Relaxed structures: Cmce CoGe2(111) on Fm-3m Ir(100)

1 cell of CoGe2(111) on 6 of Ir(100), with [1-10] along [01-3]; the film is strained by +0.4% and −2.9% in the plane and +1.2% along its normal. The learned potential PET-MAD placed the film on the substrate, for up to three pairs of terminations. DFT then relaxed up to 6 Å on each side of the interface, with the rest of the substrate held and the rest of the film rigid, and the same atoms of each slab alone.

The interface (16 Co, 32 Ge and 42 Ir atoms), relaxed in r2SCAN+rVV10:
90
Lattice="2.71 5.4201 0 -5.4201 5.4201 0 0 0 40.32" pbc="T T F"
Ir -2.705 2.704 6.687
Ir 0.005 2.704 6.687
Ir -5.415 5.414 6.687
Ir -2.705 5.414 6.687
Ir 0.005 5.414 6.687
Ir -2.705 8.124 6.687
Ir -1.352 1.351 8.511
Ir -4.062 4.062 8.511
Ir -1.352 4.062 8.511
Ir 1.358 4.062 8.511
Ir -4.062 6.772 8.511
Ir -1.352 6.772 8.511
Ir -2.709 2.709 10.439
Ir 0.001 2.709 10.439
Ir -5.419 5.419 10.439
Ir -2.709 5.419 10.439
Ir 0.001 5.419 10.439
Ir -2.709 8.129 10.439
Ir -1.355 1.355 12.371
Ir -4.065 4.065 12.371
Ir -1.355 4.065 12.371
Ir 1.355 4.065 12.371
Ir -4.065 6.775 12.371
Ir -1.355 6.775 12.371
Ir -2.703 2.717 14.298
Ir 0.004 2.713 14.275
Ir -2.708 5.424 14.278
Ir -0.001 5.414 14.294
Ir -2.714 8.122 14.293
Ir -2.71 10.831 14.312
Ir -1.352 1.353 16.209
Ir -1.363 4.043 16.2
Ir 1.355 4.059 16.199
Ir -4.089 6.765 16.199
Ir -1.332 6.8 16.166
Ir -1.36 9.476 16.207
Ir -2.687 5.442 18.028
Ir -0.004 5.415 18.017
Ir -2.726 8.118 18.038
Ir -0.039 2.67 18.121
Ir -0.008 0.013 18.249
Ir -2.702 2.703 18.251
Ge 1.237 4.011 19.74
Ge -1.411 6.65 19.761
Ge -3.763 4.365 19.881
Co -1.185 4.219 20.049
Co -3.893 6.956 20.058
Ge -0.509 2.191 21.1
Co 2.591 5.268 21.097
Co -0.138 8.014 21.097
Ge 0.258 5.682 21.641
Ge -2.518 8.31 21.658
Ge -1.99 4.392 22.443
Ge -3.747 6.095 22.462
Ge 2.114 4.802 23.443
Ge -0.601 7.541 23.448
Ge 0.103 2.808 23.57
Co -0.217 5.194 23.913
Co -2.937 7.904 23.932
Co -1.891 3.515 24.78
Co -4.602 6.23 24.775
Ge -2.225 5.898 25.05
Ge 1.22 6.607 25.294
Ge -1.502 9.345 25.306
Ge -0.084 4.347 26.226
Ge -3.76 8.047 26.228
Ge -2.345 3.053 27.149
Ge -5.064 5.79 27.163
Ge -1.621 6.496 27.402
Co 0.748 6.169 27.666
Co -1.962 8.886 27.662
Co -0.92 4.482 28.516
Co -3.643 7.198 28.526
Ge 1.451 4.161 28.829
Ge -0.542 2.184 29.028
Ge -3.235 4.872 29.007
Ge -0.112 6.264 29.975
Ge -1.862 8.007 29.963
Ge -1.381 4.048 30.913
Ge -4.096 6.742 30.905
Ge 2.054 4.77 31.244
Co -1.029 1.714 31.304
Co -3.718 4.387 31.277
Co 0.005 5.439 32.306
Co -2.687 8.135 32.287
Ge -0.351 7.782 32.485
Ge -2.356 5.795 32.831
Ge 0.406 3.092 32.859
Ge -0.936 0.991 33.689
Ge -4.409 4.463 33.681

The strained slab of Cmce CoGe2(111) alone (16 Co and 32 Ge atoms), relaxed in r2SCAN+rVV10:
48
Lattice="2.71 5.4201 0 -5.4201 5.4201 0 0 0 28" pbc="T T F"
Ge 1.16 3.852 7.057
Ge -1.53 6.605 7.053
Ge -3.495 4.627 7.208
Co -1.135 4.338 7.529
Co -3.81 6.963 7.506
Ge -0.537 2.166 8.319
Co 2.625 5.261 8.282
Co -0.143 8.055 8.279
Ge 0.304 5.721 8.809
Ge -2.444 8.387 8.824
Ge -2 4.382 9.764
Ge -3.757 6.123 9.765
Ge 2.117 4.809 10.651
Ge -0.599 7.541 10.659
Ge 0.098 2.804 10.825
Co -0.199 5.215 11.151
Co -2.919 7.924 11.165
Co -1.884 3.519 12.056
Co -4.598 6.243 12.057
Ge -2.22 5.909 12.309
Ge 1.226 6.617 12.554
Ge -1.496 9.355 12.565
Ge -0.078 4.357 13.486
Ge -3.755 8.057 13.488
Ge -2.339 3.063 14.409
Ge -5.058 5.801 14.423
Ge -1.615 6.506 14.662
Co 0.754 6.179 14.925
Co -1.956 8.896 14.921
Co -0.915 4.492 15.776
Co -3.637 7.208 15.785
Ge 1.456 4.171 16.088
Ge -0.536 2.194 16.287
Ge -3.229 4.882 16.267
Ge -0.107 6.274 17.235
Ge -1.856 8.017 17.222
Ge -1.375 4.058 18.173
Ge -4.091 6.752 18.164
Co -3.712 4.397 18.537
Ge 2.06 4.78 18.504
Co -1.024 1.724 18.564
Co -2.681 8.145 19.547
Co 0.011 5.449 19.566
Ge -0.346 7.792 19.744
Ge 0.411 3.102 20.119
Ge -2.351 5.805 20.091
Ge -0.931 1.001 20.948
Ge -4.403 4.473 20.94

The interface (16 Co, 32 Ge and 42 Ir atoms), relaxed in r2SCAN+rVV10:
90
Lattice="2.71 5.4201 0 -5.4201 5.4201 0 0 0 40.32" pbc="T T F"
Ir -2.705 2.704 6.759
Ir 0.005 2.704 6.759
Ir -5.415 5.414 6.759
Ir -2.705 5.414 6.759
Ir 0.005 5.414 6.759
Ir -2.705 8.124 6.759
Ir -1.352 1.351 8.584
Ir -4.062 4.062 8.584
Ir -1.352 4.062 8.584
Ir 1.358 4.062 8.584
Ir -4.062 6.772 8.584
Ir -1.352 6.772 8.584
Ir -2.709 2.709 10.512
Ir 0.001 2.709 10.512
Ir -5.419 5.419 10.512
Ir -2.709 5.419 10.512
Ir 0.001 5.419 10.512
Ir -2.709 8.129 10.512
Ir -1.355 1.355 12.443
Ir -4.065 4.065 12.443
Ir -1.355 4.065 12.443
Ir 1.355 4.065 12.443
Ir -4.065 6.775 12.443
Ir -1.355 6.775 12.443
Ir -0.003 5.415 14.335
Ir -2.705 2.714 14.376
Ir -0.005 2.706 14.376
Ir -2.704 5.426 14.365
Ir 2.707 5.415 14.366
Ir -2.714 8.126 14.361
Ir -4.062 4.068 16.272
Ir -1.355 4.071 16.298
Ir 1.325 4.095 16.265
Ir -4.087 6.754 16.261
Ir -1.313 6.752 16.268
Ir 1.342 6.754 16.315
Ir -2.72 8.12 18.012
Ir -0.03 2.684 18.14
Ir -2.731 5.391 18.142
Ir -2.691 2.732 18.226
Ir -5.396 5.444 18.242
Ir 0 5.419 18.306
Ge 1.525 3.828 19.732
Ge -1.604 6.937 19.736
Ge -0.502 2.216 20.517
Ge -3.255 4.869 20.489
Ge 0.293 5.715 20.894
Co 2.674 5.401 21.11
Co -0.026 8.086 21.11
Co 0.97 3.689 21.979
Co -1.743 6.382 21.981
Ge -2.097 8.744 22.206
Ge -4.051 6.798 22.447
Ge -1.351 4.067 22.457
Ge 1.814 5.495 23.401
Ge 0.067 7.227 23.403
Ge 0.5 3.229 24.343
Ge -2.203 5.919 24.332
Ge -1.478 9.362 24.563
Co -1.814 3.613 24.838
Co -4.521 6.327 24.834
Co 1.943 4.641 25.711
Co -0.767 7.356 25.709
Ge -1.111 1.607 25.97
Ge -0.388 5.054 26.227
Ge -3.086 7.736 26.215
Ge -2.646 3.756 27.149
Ge -4.39 5.476 27.147
Ge 1.479 4.182 28.07
Ge -1.24 6.92 28.084
Ge -0.507 2.205 28.323
Co -0.848 4.595 28.582
Co -3.558 7.298 28.586
Co -2.536 2.893 29.45
Co -5.235 5.604 29.434
Ge -2.83 5.311 29.796
Ge 0.575 5.988 29.959
Ge -2.14 8.727 29.97
Ge -0.761 3.722 30.869
Ge -4.409 7.395 30.865
Ge 2.418 5.159 31.781
Ge -0.32 7.817 31.811
Co 0.121 5.491 32.302
Ge -2.212 5.934 32.288
Co -2.631 8.288 32.294
Co -1.61 3.774 33.09
Co -4.339 6.573 33.093
Ge 0.741 3.473 33.369
Ge -1.208 1.499 33.59
Ge -3.902 4.276 33.584

The strained slab of Cmce CoGe2(111) alone (16 Co and 32 Ge atoms), relaxed in r2SCAN+rVV10:
48
Lattice="2.71 5.4201 0 -5.4201 5.4201 0 0 0 28" pbc="T T F"
Ge 1.573 3.677 7.011
Ge -1.737 6.997 7.012
Ge -0.414 2.274 7.904
Ge -3.161 4.976 7.916
Ge 0.279 5.692 8.041
Co -0.023 8.086 8.431
Co 2.66 5.393 8.454
Co 0.964 3.727 9.43
Co -1.694 6.383 9.416
Ge -2.11 8.73 9.464
Ge -1.327 4.09 9.833
Ge -4.036 6.812 9.814
Ge 1.82 5.516 10.721
Ge 0.094 7.253 10.712
Ge 0.487 3.217 11.733
Ge -2.213 5.907 11.715
Ge -1.494 9.349 11.877
Co -1.836 3.602 12.209
Co -4.532 6.308 12.195
Co 1.933 4.635 13.071
Co -0.778 7.35 13.069
Ge -1.121 1.601 13.33
Ge -0.398 5.048 13.586
Ge -3.096 7.729 13.574
Ge -2.656 3.75 14.508
Ge -4.4 5.47 14.506
Ge 1.469 4.176 15.429
Ge -1.25 6.913 15.443
Ge -0.517 2.199 15.682
Co -0.858 4.589 15.942
Co -3.568 7.292 15.946
Co -2.546 2.886 16.809
Co -5.245 5.598 16.794
Ge -2.84 5.305 17.156
Ge 0.565 5.982 17.318
Ge -2.151 8.721 17.329
Ge -0.771 3.716 18.228
Ge -4.419 7.389 18.225
Ge 2.408 5.153 19.14
Ge -0.331 7.811 19.171
Ge -2.222 5.927 19.647
Co 0.111 5.485 19.661
Co -2.641 8.282 19.653
Co -1.621 3.768 20.45
Co -4.349 6.567 20.453
Ge 0.731 3.467 20.729
Ge -1.218 1.493 20.949
Ge -3.912 4.269 20.944

The interface (16 Co, 32 Ge and 42 Ir atoms), relaxed in r2SCAN+rVV10:
90
Lattice="2.71 5.4201 0 -5.4201 5.4201 0 0 0 40.96" pbc="T T F"
Ir -2.705 2.704 6.714
Ir 0.005 2.704 6.714
Ir -5.415 5.414 6.714
Ir -2.705 5.414 6.714
Ir 0.005 5.414 6.714
Ir -2.705 8.124 6.714
Ir -1.352 1.351 8.539
Ir -4.062 4.062 8.539
Ir -1.352 4.062 8.539
Ir 1.358 4.062 8.539
Ir -4.062 6.772 8.539
Ir -1.352 6.772 8.539
Ir -2.709 2.709 10.467
Ir 0.001 2.709 10.467
Ir -5.419 5.419 10.467
Ir -2.709 5.419 10.467
Ir 0.001 5.419 10.467
Ir -2.709 8.129 10.467
Ir -1.355 1.355 12.398
Ir -4.065 4.065 12.398
Ir -1.355 4.065 12.398
Ir 1.355 4.065 12.398
Ir -4.065 6.775 12.398
Ir -1.355 6.775 12.398
Ir 0 0.001 14.324
Ir -2.717 2.719 14.319
Ir 0 2.716 14.321
Ir -2.718 5.423 14.322
Ir -0.004 5.405 14.312
Ir -2.714 8.134 14.315
Ir -1.379 4.068 16.233
Ir 1.371 4.052 16.238
Ir -4.063 6.784 16.245
Ir -1.361 6.791 16.212
Ir 1.329 6.774 16.209
Ir -4.074 4.076 16.266
Ir -0.065 2.686 18.057
Ir -2.709 5.445 18.118
Ir -0.029 5.442 18.061
Ir -0.014 0.046 18.16
Ir -2.638 8.105 18.181
Ir -0.031 8.152 18.157
Ge 1.281 3.899 19.614
Ge -3.963 5.335 20.244
Ge -1.267 2.585 20.271
Ge -0.732 6.058 20.291
Co -0.955 8.408 20.622
Co 1.837 5.784 20.816
Co 0.119 4.057 21.648
Co -2.567 6.714 21.644
Ge -2.872 9.082 21.895
Ge -2.194 4.386 22.102
Ge 0.562 1.741 22.159
Ge 0.967 5.868 23.026
Ge -0.753 7.581 23.018
Ge -0.337 3.586 24
Ge -3.032 6.272 23.979
Ge -2.309 9.722 24.234
Co 0.058 1.254 24.484
Co -2.653 3.963 24.465
Co 1.101 4.99 25.352
Co -1.609 7.705 25.35
Ge -1.953 1.956 25.611
Ge -1.229 5.403 25.868
Ge -3.928 8.084 25.856
Ge 0.189 0.405 26.788
Ge -3.488 4.105 26.79
Ge 0.637 4.531 27.711
Ge -2.082 7.268 27.725
Ge -1.348 2.553 27.964
Co 1.021 2.227 28.227
Co -1.689 4.944 28.223
Co 2.06 5.949 29.063
Co -0.656 8.67 29.088
Ge -3.678 5.648 29.422
Ge -0.263 6.345 29.567
Ge -2.97 9.078 29.607
Ge 0.159 2.337 30.514
Ge -1.596 4.065 30.559
Ge 1.544 5.505 31.424
Ge -1.113 8.179 31.473
Co -0.744 5.839 31.849
Ge -3.092 6.283 31.865
Co -3.428 8.623 31.913
Co 0.202 1.498 32.716
Co -2.419 4.192 32.838
Ge -2.017 10.072 33.218
Ge 0.204 3.749 33.339
Ge 0.627 7.289 33.346
Ge -1.049 5.576 34.275

The strained slab of Cmce CoGe2(111) alone (16 Co and 32 Ge atoms), relaxed in r2SCAN+rVV10:
48
Lattice="2.71 5.4201 0 -5.4201 5.4201 0 0 0 28" pbc="T T F"
Ge 0.494 4.329 6.433
Ge -1.25 2.638 7.416
Ge -0.775 6.175 7.452
Ge -4.011 5.304 7.566
Co 1.808 5.762 7.95
Co -0.825 8.443 8.054
Co 0.123 4.12 8.884
Co -2.6 6.747 8.853
Ge -2.953 9.088 8.94
Ge 0.51 1.782 9.304
Ge -2.154 4.451 9.337
Ge 0.965 5.879 10.22
Ge -0.778 7.601 10.263
Ge -0.358 3.599 11.21
Ge -3.077 6.297 11.181
Ge -2.358 9.719 11.36
Co 0.031 1.27 11.682
Co -2.68 3.998 11.699
Co 1.081 5.003 12.561
Co -1.629 7.718 12.559
Ge 0.737 7.389 12.82
Ge -1.25 5.416 13.076
Ge -3.948 8.098 13.064
Ge 0.168 0.418 13.996
Ge -3.508 4.118 13.999
Ge 0.617 4.544 14.92
Ge -2.102 7.282 14.934
Ge -1.369 2.567 15.172
Co 1 2.24 15.436
Co -1.71 4.957 15.432
Co 2.04 5.963 16.272
Co -0.677 8.683 16.297
Ge -3.699 5.661 16.63
Ge -0.283 6.358 16.776
Ge -2.99 9.091 16.815
Ge 0.139 2.351 17.722
Ge -1.616 4.079 17.768
Ge 1.524 5.518 18.633
Ge -1.134 8.192 18.682
Co -0.765 5.852 19.058
Ge -3.112 6.296 19.073
Co -3.449 8.636 19.121
Co 0.182 1.511 19.924
Co -2.44 4.205 20.046
Ge -2.037 10.086 20.427
Ge 0.183 3.762 20.547
Ge 0.607 7.302 20.554
Ge -1.069 5.59 21.484
